Relaxed crystal structures

CuAlOTe (P4/nmm), relaxed in r2SCAN:
{"group": "P4/nmm", "origin": 2, "cell": {"a": 3.589, "c": 9.829}, "sites": [["Cu", "2a", 0.75, 0.25, 0], ["Al", "2c", 0.25, 0.25, 0.4222], ["O", "2b", 0.75, 0.25, 0.5], ["Te", "2c", 0.25, 0.25, 0.8064]]}

CuV2Te4 (C2/m), relaxed in r2SCAN:
{"group": "I2/m", "cell": {"a": 6.712, "b": 3.968, "c": 12.43, "beta": 90.24}, "sites": [["Cu", "2a", 0, 0, 0], ["V", "4i", 0.9585, 0, 0.2534], ["Te", "4i", 0.3353, 0, 0.3601], ["Te", "4i", 0.3389, 0, 0.8886]]}

Cr2TiTe4 (C2/m), relaxed in r2SCAN:
{"group": "C2/m", "cell": {"a": 14.484, "b": 3.96, "c": 7.064, "beta": 118.61}, "sites": [["Cr", "4i", 0.2596, 0, 0.2759], ["Ti", "2a", 0, 0, 0], ["Te", "4i", 0.1249, 0, 0.4495], ["Te", "4i", 0.3667, 0, 0.0308]]}

CrTi3Te6 (R-3), relaxed in r2SCAN:
{"group": "R-3", "cell": {"a": 6.753, "c": 19.907}, "sites": [["Cr", "3a", 0, 0, 0], ["Ti", "3b", 0, 0, 0.5], ["Ti", "6c", 0, 0, 0.1663], ["Te", "18f", -0.0008, 0.3359, 0.9175]]}

CrTi3Te6 (C2/m), relaxed in r2SCAN:
{"group": "C2/m", "cell": {"a": 20.266, "b": 3.889, "c": 9.489, "beta": 135.13}, "sites": [["Cr", "2a", 0, 0, 0], ["Ti", "2d", 0, 0.5, 0.5], ["Ti", "4i", 0.1736, 0, 0.5021], ["Te", "4i", 0.1939, 0, 0.239], ["Te", "4i", 0.528, 0, 0.2495], ["Te", "4i", 0.863, 0, 0.2597]]}

CrTiVTe4 (Cm), relaxed in r2SCAN:
{"group": "Cm", "cell": {"a": 14.378, "b": 3.925, "c": 6.91, "beta": 115.97}, "sites": [["V", "2a", 0, 0, 0], ["Ti", "2a", 0.4821, 0, 0.4003], ["Cr", "2a", 0.7385, 0, 0.7002], ["Te", "2a", 0.103, 0, 0.7257], ["Te", "2a", 0.3772, 0, 0.6839], ["Te", "2a", 0.6284, 0, 0.2522], ["Te", "2a", 0.8518, 0, 0.1504]]}
